Relaxed structures: Fm-3m LiCl(100) on Pnma GeS(100)

5 cells of LiCl(100) on 4 of GeS(100), with [011] along [010]; the film is strained by +0.2% and −1.8% in the plane and +0.8% along its normal. The learned potential PET-MAD placed the film on the substrate, for up to three pairs of terminations. DFT then relaxed up to 6 Å on each side of the interface, with the rest of the substrate held and the rest of the film rigid, and the same atoms of each slab alone.

The strained slab of Fm-3m LiCl(100) alone (40 Cl and 40 Li atoms), relaxed in r2SCAN+rVV10:
80
Lattice="3.6021 0 0 0 17.6372 0 0 0 32" pbc="T T F"
Cl 2.828 0.763 7.01
Cl 2.815 4.289 7.01
Cl 2.827 7.817 7.009
Cl 2.824 11.345 7.01
Cl 2.817 14.873 7.01
Li 1.01 2.539 7.191
Li 1.014 6.063 7.198
Li 1.016 9.589 7.197
Li 1.02 13.116 7.195
Li 1.018 16.646 7.191
Li 2.817 0.769 9.547
Cl 1.022 2.529 9.627
Li 2.816 4.293 9.555
Cl 1.022 6.056 9.628
Li 2.82 7.825 9.557
Cl 1.023 9.584 9.629
Li 2.822 11.355 9.554
Cl 1.022 13.111 9.628
Li 2.819 14.881 9.551
Cl 1.023 16.638 9.625
Cl 2.822 0.766 12.16
Li 1.021 2.53 12.16
Cl 2.822 4.293 12.16
Li 1.021 6.057 12.16
Cl 2.822 7.821 12.16
Li 1.021 9.585 12.16
Cl 2.822 11.348 12.16
Li 1.021 13.112 12.16
Cl 2.822 14.876 12.16
Li 1.021 16.64 12.16
Li 2.822 0.766 14.72
Cl 1.021 2.53 14.72
Li 2.822 4.293 14.72
Cl 1.021 6.057 14.72
Li 2.822 7.821 14.72
Cl 1.021 9.585 14.72
Li 2.822 11.348 14.72
Cl 1.021 13.112 14.72
Li 2.822 14.876 14.72
Cl 1.021 16.64 14.72
Cl 2.822 0.766 17.281
Li 1.021 2.53 17.281
Cl 2.822 4.293 17.281
Li 1.021 6.057 17.281
Cl 2.822 7.821 17.281
Li 1.021 9.585 17.281
Cl 2.822 11.348 17.281
Li 1.021 13.112 17.281
Cl 2.822 14.876 17.281
Li 1.021 16.64 17.281
Li 2.822 0.766 19.841
Cl 1.021 2.53 19.841
Li 2.822 4.293 19.841
Cl 1.021 6.057 19.841
Li 2.822 7.821 19.841
Cl 1.021 9.585 19.841
Li 2.822 11.348 19.841
Cl 1.021 13.112 19.841
Li 2.822 14.876 19.841
Cl 1.021 16.64 19.841
Cl 2.822 0.764 22.374
Li 1.029 2.535 22.44
Cl 2.822 4.291 22.374
Li 1.029 6.063 22.44
Cl 2.822 7.819 22.374
Li 1.029 9.59 22.44
Cl 2.822 11.346 22.374
Li 1.029 13.117 22.44
Cl 2.822 14.874 22.374
Li 1.029 16.645 22.44
Li 2.825 0.768 24.813
Li 2.825 4.295 24.813
Li 2.825 7.823 24.813
Li 2.825 11.35 24.813
Li 2.825 14.878 24.813
Cl 1.024 2.527 24.991
Cl 1.024 6.054 24.991
Cl 1.024 9.582 24.991
Cl 1.024 13.109 24.991
Cl 1.024 16.637 24.991
